Relaxed point defects in HfTi5C5 (C2/m)

Each is one defect in a periodic cell, named by the atoms that it adds and removes. Nearby atoms may have rearranged, and its site needn't be the most stable one. Unless it was free, the lattice is the bulk crystal's, which may come from another functional.

Cu in place of one Hf atom (C30CuHf5Ti30), relaxed in r2SCAN:
66
Lattice="-2.9369 6.596 -5.8984 -5.8739 0 -11.7967 -9.8128 0 -0.0032" pbc="T T T"
Ti -17.543 4.427 -15.753
C -12.73 4.398 -15.668
Ti -14.709 4.4 -14.747
C -16.679 4.397 -13.821
Ti -11.873 4.395 -13.75
C -8.762 2.186 -12.806
C -13.687 4.386 -12.816
Ti -13.723 2.163 -12.704
Ti -8.792 4.389 -12.697
C -5.874 2.128 -11.797
Hf -10.78 2.189 -11.798
C -10.78 4.394 -11.798
Hf -5.874 4.373 -11.797
Ti -12.826 0 -10.923
Ti -7.837 2.163 -10.892
Ti -12.768 4.389 -10.9
C -7.898 0 -10.766
C -12.798 2.186 -10.79
C -7.873 4.386 -10.78
Ti -14.606 2.169 -9.855
Ti -9.694 0 -9.841
C -4.868 0 -9.775
C -9.793 2.198 -9.769
Ti -9.688 4.395 -9.847
C -4.881 4.397 -9.776
Ti -6.847 0 -8.886
Ti -11.772 2.196 -8.849
Ti -6.851 4.4 -8.85
C -8.843 0 -7.92
C -13.742 2.199 -7.922
Ti -8.936 2.201 -7.851
C -8.831 4.398 -7.929
Ti -4.033 0 -7.841
Ti -4.018 4.427 -7.843
C -5.839 0 -6.915
C -10.751 2.21 -6.918
C -5.825 4.41 -6.908
Ti -10.763 0 -6.808
Ti -5.855 2.207 -6.799
Ti -10.786 4.433 -6.806
Hf -7.843 0 -5.9
C -2.937 0 -5.898
C -7.843 2.202 -5.9
Hf -2.937 2.223 -5.898
Hf -7.843 4.407 -5.9
C -2.937 4.468 -5.898
Ti -4.924 0 -4.992
Ti -9.831 2.207 -5.001
Ti -4.9 4.433 -4.994
C -9.848 0 -4.885
C -4.936 2.21 -4.882
C -9.862 4.41 -4.892
Ti -11.653 0 -3.958
C -6.844 0 -3.88
Ti -6.751 2.201 -3.949
C -1.945 2.199 -3.877
Ti -3.914 2.196 -2.951
Ti -8.839 0 -2.914
Ti -5.993 0 -1.959
C -1.006 0 -2.022
C -5.894 2.198 -2.031
Ti -1.081 2.169 -1.945
C -7.789 0 -1.034
Ti -2.86 0 -0.877
C -4.906 0 -0.002
Cu 0 0 0

Cu in place of one Ti atom (C30CuHf6Ti29), relaxed in r2SCAN:
66
Lattice="-2.9369 6.596 -5.8984 -5.8739 0 -11.7967 -9.8128 0 -0.0032" pbc="T T T"
Ti -17.533 4.41 -15.741
C -12.705 4.404 -15.673
Ti -14.698 4.41 -14.747
C -16.691 4.404 -13.821
Ti -11.863 4.41 -13.753
Ti -6.962 2.206 -13.745
C -8.768 2.192 -12.809
C -13.682 4.397 -12.813
Ti -13.696 2.206 -12.704
Ti -8.798 4.408 -12.716
C -10.778 0.002 -11.799
Hf -5.867 0.002 -11.772
Hf -10.773 2.201 -11.801
C -5.875 2.194 -11.773
C -10.772 4.406 -11.82
Hf -5.874 4.399 -11.792
Ti -12.75 0.002 -10.892
Ti -7.848 2.192 -10.876
Ti -12.764 4.394 -10.891
C -7.896 0.002 -10.832
C -12.777 2.203 -10.782
C -7.878 4.408 -10.784
C -14.61 0.002 -9.794
Ti -9.646 0.002 -9.84
Ti -14.596 2.19 -9.843
C -9.769 2.196 -9.775
Ti -9.684 4.394 -9.848
C -4.879 4.408 -9.766
Cu -6.853 0.004 -8.845
Ti -11.761 2.19 -8.848
Ti -6.855 4.425 -8.847
C -8.914 0.002 -7.903
Ti -4.063 0.002 -7.854
C -13.753 2.196 -7.922
Ti -8.926 2.19 -7.854
C -8.831 4.408 -7.928
Ti -4.025 4.394 -7.846
C -5.814 0.002 -6.863
C -10.745 2.203 -6.915
C -5.832 4.408 -6.911
Ti -10.772 0.002 -6.805
Ti -5.861 2.192 -6.818
Ti -10.759 4.394 -6.806
C -12.745 0.002 -5.898
Hf -7.843 0.002 -5.922
C -7.835 2.194 -5.921
Hf -2.937 2.201 -5.894
Hf -7.836 4.399 -5.902
C -2.938 4.406 -5.874
Ti -4.93 0.002 -4.999
Ti -9.827 2.206 -4.993
Ti -4.912 4.409 -4.977
C -9.84 0.002 -4.879
C -4.941 2.192 -4.886
C -9.84 4.397 -4.884
Ti -11.647 0.002 -3.946
C -6.857 0.002 -3.88
Ti -6.748 2.206 -3.949
C -1.942 2.192 -3.868
Ti -8.824 0.002 -2.95
Ti -3.918 2.175 -2.949
C -10.791 0.002 -2.021
Ti -6.001 0.002 -1.955
C -5.894 2.192 -2.029
C -7.809 0.002 -1.021
Ti -2.906 0.002 -0.899

Cu in place of one C atom (C29CuHf6Ti30), relaxed in r2SCAN:
66
Lattice="-2.9369 6.596 -5.8984 -5.8739 0 -11.7967 -9.8128 0 -0.0032" pbc="T T T"
C -12.726 4.404 -15.676
Ti -14.72 4.411 -14.758
C -16.685 4.422 -13.83
Ti -6.956 2.197 -13.74
Ti -11.889 4.389 -13.75
C -8.775 2.199 -12.822
C -13.686 4.401 -12.821
Ti -13.702 2.202 -12.703
Ti -8.781 4.417 -12.712
C -15.672 2.195 -11.782
Hf -10.761 2.219 -11.814
C -10.778 4.401 -11.807
Hf -5.872 4.394 -11.788
Ti -12.619 0.002 -10.996
Ti -7.849 2.194 -10.893
Ti -12.738 4.414 -10.904
C -7.88 0.002 -10.772
C -12.774 2.209 -10.797
C -7.876 4.395 -10.771
Ti -9.729 0.002 -9.874
Ti -14.591 2.392 -9.862
Ti -9.69 4.391 -9.855
C -9.789 2.196 -9.778
C -14.662 4.422 -9.78
Cu -4.85 0.002 -9.652
Ti -11.783 2.189 -8.859
Ti -7.07 0.002 -8.772
Ti -6.868 4.42 -8.844
C -8.874 0.002 -7.913
C -13.748 2.178 -7.932
Ti -8.952 2.212 -7.852
C -8.835 4.391 -7.934
Ti -4.019 4.403 -7.841
Ti -3.904 0.002 -7.611
C -5.839 0.002 -6.9
C -10.749 2.199 -6.922
C -5.838 4.401 -6.924
Ti -10.766 0.002 -6.79
Ti -5.844 2.183 -6.814
Ti -10.765 4.398 -6.804
Hf -7.842 0.002 -5.884
C -7.841 2.199 -5.909
Hf -2.935 2.206 -5.889
C -12.735 4.405 -5.884
Hf -7.824 4.381 -5.916
C -2.927 0.002 -5.841
Ti -4.932 0.002 -4.955
Ti -9.802 2.186 -5.006
Ti -4.912 4.406 -4.995
C -9.838 0.002 -4.885
C -4.939 2.205 -4.873
C -9.837 4.391 -4.899
Ti -6.753 2.209 -3.956
Ti -11.654 4.208 -3.964
Ti -11.646 0.002 -3.944
C -6.85 0.002 -3.877
C -11.725 2.178 -3.882
Ti -8.81 0.002 -2.974
Ti -3.931 2.18 -2.945
C -10.797 0.002 -2.028
Ti -5.985 0.002 -1.987
C -5.898 2.209 -2.036
C -7.792 0.002 -1.037
Ti -2.92 0.002 -0.922
Hf -9.853 0.002 -0.109
C -4.895 0.002 -0.03

Ga in place of one Hf atom (C30GaHf5Ti30), relaxed in r2SCAN:
66
Lattice="-2.9369 6.596 -5.8984 -5.8739 0 -11.7967 -9.8128 0 -0.0032" pbc="T T T"
C -12.722 4.403 -15.668
Ti -14.702 4.396 -14.746
C -16.678 4.396 -13.824
Ti -6.953 2.185 -13.745
Ti -11.869 4.399 -13.748
C -8.763 2.191 -12.81
C -13.682 4.393 -12.815
Ti -13.725 2.179 -12.694
Ti -8.789 4.394 -12.699
Ga -15.682 0.003 -11.799
C -10.777 0.002 -11.797
C -15.683 2.156 -11.799
Hf -10.776 2.194 -11.797
Hf -15.683 4.379 -11.799
C -10.777 4.397 -11.796
Ti -12.796 0.002 -10.901
Ti -7.828 2.178 -10.899
Ti -12.763 4.395 -10.895
C -7.868 0.002 -10.781
C -12.791 2.191 -10.784
C -7.871 4.393 -10.779
Ti -9.676 0.002 -9.848
C -4.877 0.002 -9.769
Ti -14.6 2.185 -9.849
C -9.785 2.198 -9.769
Ti -9.684 4.399 -9.846
C -4.875 4.395 -9.77
Ti -6.835 0.002 -8.869
Ti -11.764 2.204 -8.848
Ti -6.851 4.397 -8.847
C -8.836 0.002 -7.925
C -13.741 2.205 -7.925
C -8.831 4.402 -7.926
Ti -4.025 0.002 -7.846
Ti -8.932 2.201 -7.85
Ti -4.016 4.415 -7.846
C -5.833 0.002 -6.913
C -10.745 2.208 -6.917
C -5.825 4.409 -6.912
Ti -10.769 0.002 -6.803
Ti -5.853 2.206 -6.8
Ti -10.788 4.421 -6.796
C -12.745 0.002 -5.9
Hf -7.84 0.002 -5.898
Hf -12.746 2.221 -5.9
C -7.84 2.203 -5.898
C -12.746 4.444 -5.901
Hf -7.839 4.406 -5.898
Ti -4.91 0.002 -4.994
Ti -9.826 2.206 -4.997
Ti -4.891 4.422 -5.001
C -9.846 0.002 -4.884
C -4.934 2.207 -4.881
C -9.854 4.409 -4.886
Ti -11.654 0.002 -3.952
Ti -11.664 4.415 -3.951
C -6.842 0.002 -3.873
Ti -6.747 2.201 -3.947
C -1.938 2.205 -3.872
Ti -8.845 0.002 -2.928
Ti -3.915 2.203 -2.949
C -10.802 0.002 -2.027
C -5.894 2.198 -2.028
Ti -6.003 0.002 -1.949
C -7.81 0.002 -1.016
Ti -2.882 0.002 -0.896

Ga in place of one Ti atom (C30GaHf6Ti29), relaxed in r2SCAN:
66
Lattice="-2.9369 6.596 -5.8984 -5.8739 0 -11.7967 -9.8128 0 -0.0032" pbc="T T T"
Ti -17.534 4.419 -15.746
C -12.714 4.404 -15.675
Ti -14.702 4.387 -14.748
C -16.69 4.404 -13.821
Ti -11.87 4.419 -13.751
Ti -6.969 2.205 -13.749
C -8.775 2.192 -12.813
C -13.686 4.396 -12.814
Ti -13.699 2.206 -12.708
Ti -8.795 4.41 -12.706
C -10.779 0 -11.793
Hf -10.78 2.202 -11.806
C -5.878 2.191 -11.775
C -10.776 4.405 -11.82
Hf -5.874 4.394 -11.789
Ti -12.762 0 -10.896
Ti -7.859 2.186 -10.889
Ti -12.768 4.39 -10.891
C -7.899 0 -10.82
C -12.781 2.2 -10.784
C -7.88 4.404 -10.782
Ti -9.698 0 -9.859
C -14.618 0 -9.798
Ti -14.597 2.177 -9.848
C -9.777 2.192 -9.777
Ti -9.685 4.391 -9.846
C -4.882 4.404 -9.768
Ga -6.859 0 -8.848
Ti -11.765 2.209 -8.85
Ti -6.859 4.429 -8.848
C -8.912 0 -7.902
C -13.753 2.192 -7.923
Ti -8.933 2.177 -7.852
C -8.835 4.404 -7.929
Ti -4.032 4.391 -7.851
Ti -4.019 0 -7.838
C -5.818 0 -6.877
C -10.749 2.2 -6.915
C -5.838 4.404 -6.915
Ti -10.768 0 -6.804
Ti -5.858 2.186 -6.808
Ti -10.762 4.39 -6.809
Hf -7.848 0 -5.897
C -2.938 0 -5.903
C -7.839 2.191 -5.921
Hf -2.937 2.202 -5.891
Hf -7.843 4.394 -5.907
C -2.941 4.405 -5.877
Ti -4.925 0 -4.993
Ti -9.831 2.206 -4.992
Ti -4.922 4.41 -4.991
C -9.843 0 -4.877
C -4.943 2.192 -4.883
C -9.844 4.396 -4.886
Ti -11.652 0 -3.949
C -6.858 0 -3.877
Ti -6.748 2.205 -3.947
C -1.945 2.192 -3.869
Ti -8.828 0 -2.952
Ti -3.922 2.167 -2.95
C -10.798 0 -2.026
Ti -6.004 0 -1.954
C -5.898 2.192 -2.03
C -7.813 0 -1.026
Ti -2.918 0 -0.907
Hf -9.808 0 -0.007

Ga in place of one C atom (C29GaHf6Ti30), relaxed in r2SCAN:
66
Lattice="-2.9369 6.596 -5.8984 -5.8739 0 -11.7967 -9.8128 0 -0.0032" pbc="T T T"
C -12.724 4.402 -15.674
Ti -14.718 4.44 -14.757
C -16.677 4.395 -13.813
Ti -6.954 2.208 -13.738
Ti -11.888 4.389 -13.747
C -8.774 2.202 -12.818
C -13.684 4.399 -12.817
Ti -13.7 2.203 -12.705
Ti -8.787 4.41 -12.709
C -15.678 2.202 -11.801
Hf -10.759 2.216 -11.811
C -10.777 4.401 -11.803
Hf -5.872 4.392 -11.788
Ti -12.609 0.002 -11.007
Ti -7.843 2.192 -10.888
Ti -12.738 4.412 -10.904
C -7.881 0.002 -10.782
C -12.77 2.217 -10.796
C -7.879 4.392 -10.769
Ti -9.717 0.002 -9.87
Ti -14.586 2.399 -9.856
Ti -9.692 4.388 -9.853
C -9.787 2.198 -9.776
C -14.667 4.433 -9.78
Ga -4.851 0.002 -9.705
Ti -11.781 2.161 -8.859
Ti -7.066 0.002 -8.756
Ti -6.869 4.42 -8.842
C -8.888 0.002 -7.905
C -13.74 2.205 -7.914
C -8.838 4.391 -7.932
Ti -8.951 2.211 -7.849
Ti -4.017 4.393 -7.84
Ti -3.916 0.002 -7.602
C -5.84 0.002 -6.878
C -10.747 2.201 -6.919
C -5.837 4.398 -6.92
Ti -10.764 0.002 -6.79
Ti -5.85 2.19 -6.811
Ti -10.763 4.397 -6.806
Hf -7.843 0.002 -5.883
C -7.84 2.199 -5.905
Hf -2.935 2.208 -5.889
C -12.741 4.398 -5.903
Hf -7.823 4.384 -5.913
C -2.929 0.002 -5.835
Ti -4.938 0.002 -4.951
Ti -9.801 2.188 -5.005
Ti -4.906 4.408 -4.99
C -9.838 0.002 -4.885
C -4.942 2.208 -4.87
C -9.833 4.384 -4.897
Ti -6.755 2.213 -3.954
Ti -11.649 4.202 -3.958
Ti -11.65 0.002 -3.948
C -6.847 0.002 -3.878
C -11.73 2.168 -3.882
Ti -8.807 0.002 -2.979
Ti -3.932 2.181 -2.944
C -10.807 0.002 -2.047
Ti -5.987 0.002 -1.985
C -5.901 2.21 -2.033
C -7.796 0.002 -1.054
Ti -2.922 0.002 -0.919
Hf -9.864 0.002 -0.143
C -4.881 0.002 -0.039

In in place of one Hf atom (C30Hf5InTi30), relaxed in r2SCAN:
66
Lattice="-2.9369 6.596 -5.8984 -5.8739 0 -11.7967 -9.8128 0 -0.0032" pbc="T T T"
C -12.733 4.395 -15.666
Ti -14.704 4.394 -14.748
Ti -6.962 2.196 -13.752
C -16.683 4.395 -13.824
Ti -11.872 4.397 -13.75
C -8.768 2.192 -12.81
C -13.683 4.397 -12.817
Ti -13.72 2.195 -12.7
Ti -8.797 4.396 -12.698
Hf -10.78 2.195 -11.798
C -5.874 2.237 -11.797
C -10.78 4.396 -11.798
Hf -5.874 4.399 -11.797
Ti -12.783 0 -10.905
Ti -7.841 2.195 -10.896
Ti -12.763 4.396 -10.899
C -7.934 0 -10.754
C -12.793 2.192 -10.787
C -7.878 4.397 -10.779
Ti -9.703 0 -9.837
Ti -14.598 2.196 -9.845
C -9.796 2.201 -9.768
Ti -9.689 4.397 -9.847
C -4.878 4.395 -9.773
C -4.848 0 -9.715
Ti -6.847 0 -8.853
Ti -11.767 2.202 -8.85
Ti -6.857 4.394 -8.848
C -8.843 0 -7.921
C -13.746 2.201 -7.925
Ti -8.935 2.199 -7.851
C -8.827 4.395 -7.93
Ti -4.025 4.4 -7.853
Ti -4.026 0 -7.835
C -5.84 0 -6.909
C -10.746 2.199 -6.919
C -5.831 4.404 -6.911
Ti -10.765 0 -6.809
Ti -5.86 2.2 -6.8
Ti -10.783 4.401 -6.802
Hf -7.843 0 -5.9
C -2.937 0 -5.898
C -7.843 2.2 -5.9
Hf -2.937 2.197 -5.898
Hf -7.843 4.401 -5.9
C -2.937 4.359 -5.898
Ti -4.921 0 -4.991
Ti -9.826 2.2 -5
Ti -4.904 4.401 -4.998
C -9.847 0 -4.891
C -4.941 2.199 -4.881
C -9.856 4.404 -4.889
Ti -11.661 0 -3.965
C -6.844 0 -3.878
Ti -6.752 2.199 -3.949
C -1.941 2.201 -3.875
Ti -11.662 4.4 -3.947
Ti -3.92 2.202 -2.95
Ti -8.839 0 -2.947
C -10.839 0 -2.085
Ti -5.983 0 -1.963
C -5.891 2.201 -2.032
C -7.753 0 -1.046
Ti -2.904 0 -0.895
C -4.906 0 -0.002
In 0 0 0

In in place of one Ti atom (C30Hf6InTi29), relaxed in r2SCAN:
66
Lattice="-2.9369 6.596 -5.8984 -5.8739 0 -11.7967 -9.8128 0 -0.0032" pbc="T T T"
Ti -17.512 4.422 -15.751
C -12.712 4.408 -15.678
Ti -14.698 4.391 -14.747
Ti -6.963 2.212 -13.752
C -16.684 4.408 -13.816
Ti -11.885 4.422 -13.743
C -8.772 2.201 -12.82
C -13.69 4.393 -12.808
Ti -13.695 2.21 -12.71
Ti -8.783 4.413 -12.686
Hf -10.777 2.208 -11.81
C -5.875 2.19 -11.773
C -10.772 4.41 -11.819
Hf -5.869 4.392 -11.782
Ti -12.746 0.002 -10.906
C -7.934 0.002 -10.893
Ti -7.863 2.187 -10.907
Ti -12.764 4.391 -10.886
C -12.77 2.207 -10.787
C -7.874 4.4 -10.772
Ti -9.711 0.002 -9.875
Ti -14.575 2.178 -9.852
C -14.537 0.002 -9.821
C -9.775 2.192 -9.779
Ti -9.683 4.388 -9.84
C -4.876 4.403 -9.766
In -6.855 0.002 -8.847
Ti -11.761 2.209 -8.849
Ti -6.855 4.409 -8.847
C -8.985 0.002 -7.876
C -13.747 2.192 -7.918
C -8.833 4.403 -7.928
Ti -4.026 4.388 -7.854
Ti -3.998 0.002 -7.818
Ti -8.948 2.178 -7.845
C -10.753 2.207 -6.91
C -5.835 4.4 -6.922
Ti -10.776 0.002 -6.791
C -5.776 0.002 -6.801
Ti -5.846 2.187 -6.787
Ti -10.758 4.391 -6.811
Hf -7.848 0.002 -5.879
C -2.935 0.002 -5.888
C -7.835 2.19 -5.921
Hf -2.932 2.208 -5.884
Hf -7.841 4.392 -5.912
C -2.938 4.411 -5.875
Ti -4.911 0.002 -4.96
Ti -9.827 2.21 -4.987
Ti -4.927 4.413 -5.008
C -9.841 0.002 -4.868
C -4.937 2.201 -4.874
C -9.833 4.394 -4.889
Ti -11.648 0.002 -3.945
C -6.857 0.002 -3.869
Ti -6.747 2.212 -3.942
C -1.94 2.197 -3.867
Ti -8.824 0.002 -2.95
Ti -3.918 2.192 -2.949
C -10.792 0.002 -2.031
Ti -6 0.002 -1.956
C -5.896 2.197 -2.03
C -7.807 0.002 -1.032
Ti -2.924 0.002 -0.937
Hf -9.801 0.002 -0.021
C -4.9 0.002 -0.01

In in place of one C atom (C29Hf6InTi30), relaxed in r2SCAN:
66
Lattice="-2.9369 6.596 -5.8984 -5.8739 0 -11.7967 -9.8128 0 -0.0032" pbc="T T T"
C -12.731 4.4 -15.679
Ti -14.727 4.436 -14.761
C -16.679 4.401 -13.818
Ti -6.955 2.203 -13.739
Ti -11.905 4.38 -13.748
C -8.777 2.201 -12.825
C -13.692 4.396 -12.819
Ti -13.704 2.2 -12.707
Ti -8.785 4.417 -12.716
C -15.677 2.196 -11.794
Hf -10.757 2.222 -11.821
C -10.781 4.4 -11.811
Hf -5.876 4.385 -11.784
Ti -12.56 0 -11.049
Ti -7.848 2.188 -10.892
Ti -12.73 4.418 -10.91
C -7.888 0 -10.783
C -12.773 2.214 -10.801
C -7.884 4.388 -10.769
Ti -9.743 0 -9.886
Ti -14.585 2.476 -9.867
Ti -9.696 4.383 -9.858
C -9.794 2.196 -9.781
C -14.661 4.453 -9.784
In -4.866 0 -9.648
Ti -11.79 2.16 -8.863
Ti -6.876 4.427 -8.844
Ti -7.177 0 -8.73
C -8.935 0 -7.894
C -13.742 2.195 -7.92
C -8.843 4.386 -7.938
Ti -8.968 2.216 -7.85
Ti -4.019 4.393 -7.84
Ti -3.85 0 -7.504
C -5.838 0 -6.887
C -10.755 2.2 -6.92
C -5.84 4.395 -6.927
Ti -10.772 0 -6.776
Ti -5.848 2.179 -6.818
Ti -10.767 4.396 -6.808
Hf -7.846 0 -5.88
C -7.844 2.196 -5.913
Hf -2.939 2.211 -5.886
C -12.74 4.4 -5.896
Hf -7.82 4.374 -5.923
C -2.921 0 -5.786
Ti -9.794 2.178 -5.011
Ti -4.911 4.408 -4.994
C -9.834 0 -4.885
Ti -4.948 0 -4.936
C -4.947 2.208 -4.871
C -9.837 4.382 -4.903
Ti -6.759 2.213 -3.959
Ti -11.648 4.12 -3.968
Ti -11.645 0 -3.944
C -6.852 0 -3.882
C -11.724 2.143 -3.886
Ti -8.803 0 -2.992
Ti -3.94 2.169 -2.945
C -10.809 0 -2.06
Ti -5.987 0 -2.001
C -5.906 2.21 -2.039
C -7.797 0 -1.057
Ti -2.925 0 -0.93
Hf -9.887 0 -0.195
C -4.872 0 -0.061

Sn in place of one Hf atom (C30Hf5SnTi30), relaxed in r2SCAN:
66
Lattice="-2.9369 6.596 -5.8984 -5.8739 0 -11.7967 -9.8128 0 -0.0032" pbc="T T T"
C -12.723 4.4 -15.668
Ti -14.696 4.396 -14.746
Ti -6.965 2.203 -13.754
C -16.678 4.395 -13.823
Ti -11.866 4.401 -13.749
C -8.768 2.196 -12.811
C -13.679 4.396 -12.816
Ti -13.702 2.203 -12.701
Ti -8.795 4.399 -12.698
Sn -15.683 0.002 -11.799
C -10.777 0.002 -11.797
C -15.683 2.204 -11.799
Hf -10.776 2.199 -11.797
Hf -15.683 4.392 -11.798
C -10.777 4.399 -11.797
Ti -12.764 0.002 -10.897
Ti -7.852 2.202 -10.892
Ti -12.758 4.399 -10.896
C -7.901 0.002 -10.769
C -12.785 2.196 -10.783
C -7.874 4.397 -10.778
Ti -9.691 0.002 -9.841
Ti -14.588 2.203 -9.84
C -9.786 2.201 -9.77
Ti -9.687 4.401 -9.845
C -4.875 4.395 -9.771
C -4.864 0.002 -9.745
Ti -6.851 0.002 -8.841
Ti -11.759 2.204 -8.848
Ti -6.857 4.396 -8.847
C -8.838 0.002 -7.922
C -13.741 2.205 -7.925
Ti -8.929 2.199 -7.85
C -8.83 4.399 -7.926
Ti -4.028 4.397 -7.856
Ti -4.024 0.002 -7.841
C -5.834 0.002 -6.91
C -10.742 2.204 -6.917
C -5.831 4.405 -6.912
Ti -10.767 0.002 -6.804
Ti -5.858 2.201 -6.799
Ti -10.765 4.398 -6.803
C -12.745 0.002 -5.9
Hf -7.84 0.002 -5.899
Hf -12.746 2.208 -5.9
C -7.84 2.201 -5.898
C -12.746 4.396 -5.9
Hf -7.839 4.401 -5.899
Ti -4.912 0.002 -4.993
Ti -9.821 2.201 -4.998
Ti -4.915 4.398 -4.994
C -9.845 0.002 -4.887
C -4.937 2.204 -4.88
C -9.848 4.405 -4.885
Ti -11.655 0.002 -3.956
C -6.841 0.002 -3.875
Ti -6.75 2.199 -3.947
C -1.938 2.205 -3.872
Ti -11.651 4.397 -3.941
Ti -8.829 0.002 -2.956
Ti -3.92 2.204 -2.949
C -10.816 0.002 -2.052
Ti -5.988 0.002 -1.956
C -5.893 2.201 -2.027
C -7.778 0.002 -1.029
Ti -2.914 0.002 -0.901

Sn in place of one Ti atom (C30Hf6SnTi29), relaxed in r2SCAN:
66
Lattice="-2.9369 6.596 -5.8984 -5.8739 0 -11.7967 -9.8128 0 -0.0032" pbc="T T T"
Ti -17.514 4.424 -15.75
C -12.714 4.408 -15.677
Ti -14.698 4.384 -14.747
Ti -6.965 2.212 -13.753
C -16.682 4.408 -13.817
Ti -11.882 4.423 -13.744
C -8.773 2.201 -12.82
C -13.687 4.395 -12.809
Ti -13.695 2.211 -12.71
Ti -8.782 4.413 -12.685
Hf -10.779 2.209 -11.811
C -5.875 2.19 -11.774
C -10.772 4.41 -11.818
Hf -5.867 4.391 -11.781
Ti -12.752 0.002 -10.907
C -7.929 0.002 -10.869
Ti -7.865 2.187 -10.906
Ti -12.764 4.389 -10.885
C -12.772 2.205 -10.787
C -7.873 4.4 -10.773
Ti -9.736 0.002 -9.88
Ti -14.577 2.176 -9.852
C -14.563 0.002 -9.812
C -9.777 2.192 -9.779
Ti -9.682 4.388 -9.839
C -4.877 4.403 -9.765
Sn -6.855 0 -8.847
Ti -11.761 2.216 -8.849
Ti -6.855 4.432 -8.847
C -8.96 0.002 -7.885
C -13.745 2.192 -7.918
C -8.832 4.403 -7.929
Ti -4.028 4.388 -7.855
Ti -3.973 0.002 -7.813
Ti -8.945 2.176 -7.845
C -10.75 2.205 -6.91
C -5.836 4.4 -6.921
Ti -10.77 0.002 -6.79
C -5.781 0.002 -6.825
Ti -5.845 2.187 -6.787
Ti -10.758 4.39 -6.812
Hf -7.848 0.002 -5.867
C -2.934 0.002 -5.892
C -7.835 2.19 -5.92
Hf -2.931 2.209 -5.883
Hf -7.842 4.391 -5.913
C -2.938 4.41 -5.876
Ti -4.911 0.002 -4.966
Ti -9.827 2.211 -4.987
Ti -4.928 4.413 -5.009
C -9.84 0.002 -4.869
C -4.937 2.201 -4.874
C -9.835 4.395 -4.888
Ti -11.648 0.002 -3.945
C -6.856 0.002 -3.869
Ti -6.745 2.212 -3.941
C -1.941 2.198 -3.867
Ti -8.824 0.002 -2.95
Ti -3.918 2.17 -2.949
C -10.793 0.002 -2.031
Ti -6 0.002 -1.955
C -5.895 2.198 -2.031
C -7.808 0.002 -1.032
Ti -2.925 0.002 -0.931
Hf -9.8 0.002 -0.034
C -4.902 0.002 -0.005

Sn in place of one C atom (C29Hf6SnTi30), relaxed in r2SCAN:
66
Lattice="-2.9369 6.596 -5.8984 -5.8739 0 -11.7967 -9.8128 0 -0.0032" pbc="T T T"
C -12.731 4.396 -15.679
Ti -14.721 4.439 -14.759
C -16.673 4.38 -13.806
Ti -6.955 2.208 -13.738
Ti -11.9 4.385 -13.749
C -8.777 2.202 -12.82
C -13.689 4.396 -12.82
Ti -13.7 2.205 -12.712
Ti -8.79 4.409 -12.706
C -15.681 2.203 -11.811
Hf -10.76 2.219 -11.818
C -10.779 4.401 -11.808
Hf -5.875 4.386 -11.786
Ti -12.574 0 -11.047
Ti -7.848 2.188 -10.891
Ti -12.731 4.42 -10.912
C -7.895 0 -10.791
C -12.77 2.224 -10.802
C -7.885 4.386 -10.767
Ti -9.736 0 -9.883
Ti -14.581 2.467 -9.865
Ti -9.697 4.381 -9.854
C -9.794 2.2 -9.78
C -14.668 4.456 -9.782
Sn -4.865 0 -9.675
Ti -11.784 2.157 -8.861
Ti -6.874 4.42 -8.842
Ti -7.153 0 -8.732
C -8.935 0 -7.894
C -13.736 2.216 -7.908
Ti -8.963 2.211 -7.851
C -8.842 4.386 -7.936
Ti -4.018 4.388 -7.839
Ti -3.877 0 -7.513
C -5.837 0 -6.857
C -10.753 2.2 -6.921
C -5.84 4.394 -6.922
Ti -10.772 0 -6.783
Ti -5.853 2.187 -6.808
Ti -10.764 4.391 -6.813
Hf -7.846 0 -5.881
C -7.842 2.195 -5.909
Hf -2.939 2.21 -5.887
C -12.744 4.393 -5.912
Hf -7.823 4.377 -5.919
C -2.922 0 -5.79
Ti -9.794 2.176 -5.014
Ti -4.911 4.408 -4.993
C -9.836 0 -4.887
Ti -4.95 0 -4.929
C -4.948 2.21 -4.869
C -9.833 4.372 -4.904
Ti -6.76 2.215 -3.956
Ti -11.644 4.129 -3.966
Ti -11.648 0 -3.948
C -6.852 0 -3.881
C -11.731 2.14 -3.884
Ti -8.802 0 -2.994
Ti -3.937 2.176 -2.944
C -10.815 0 -2.07
Ti -5.987 0 -1.996
C -5.905 2.21 -2.038
C -7.798 0 -1.066
Ti -2.929 0 -0.928
Hf -9.884 0 -0.201
C -4.867 0 -0.061

Nb in place of one Hf atom (C30Hf5NbTi30), relaxed in r2SCAN:
66
Lattice="-2.9369 6.596 -5.8984 -5.8739 0 -11.7967 -9.8128 0 -0.0032" pbc="T T T"
C -12.72 4.398 -15.673
Ti -14.701 4.4 -14.749
C -16.682 4.396 -13.826
Ti -6.962 2.198 -13.746
Ti -11.869 4.396 -13.749
C -8.774 2.197 -12.813
C -13.683 4.396 -12.816
Ti -13.708 2.193 -12.701
Ti -8.797 4.397 -12.702
Hf -10.78 2.198 -11.798
C -5.874 2.172 -11.797
C -10.78 4.396 -11.798
Hf -5.874 4.392 -11.797
Ti -12.773 0 -10.896
Ti -7.853 2.193 -10.896
Ti -12.763 4.397 -10.895
C -7.853 0 -10.794
C -12.787 2.197 -10.783
C -7.877 4.396 -10.78
Ti -9.677 0 -9.853
Ti -14.598 2.198 -9.85
C -4.889 0 -9.797
C -9.783 2.198 -9.774
Ti -9.691 4.396 -9.848
C -4.879 4.396 -9.77
Ti -6.854 0 -8.86
Ti -11.764 2.196 -8.851
Ti -6.859 4.4 -8.848
C -8.835 0 -7.927
Ti -4.029 0 -7.854
C -13.745 2.2 -7.928
Ti -8.933 2.2 -7.85
C -8.841 4.398 -7.924
Ti -4.025 4.398 -7.848
C -5.839 0 -6.918
C -10.746 2.2 -6.918
C -5.837 4.399 -6.915
Ti -10.767 0 -6.803
Ti -5.86 2.199 -6.804
Ti -10.771 4.403 -6.803
Hf -7.843 0 -5.9
C -2.937 0 -5.898
C -7.843 2.2 -5.9
Hf -2.937 2.204 -5.898
Hf -7.843 4.398 -5.9
C -2.937 4.424 -5.898
Ti -4.92 0 -4.997
Ti -9.826 2.199 -4.996
Ti -4.916 4.403 -4.997
C -9.848 0 -4.882
C -4.94 2.2 -4.882
C -9.85 4.399 -4.885
Ti -11.661 4.398 -3.952
Ti -11.657 0 -3.945
C -6.852 0 -3.873
Ti -6.754 2.2 -3.95
C -1.942 2.2 -3.872
Ti -8.832 0 -2.94
Ti -3.923 2.196 -2.949
C -10.797 0 -2.003
C -5.904 2.198 -2.026
Ti -6.009 0 -1.946
C -7.834 0 -1.006
Ti -2.914 0 -0.904
C -4.906 0 -0.002
Nb 0 0 0
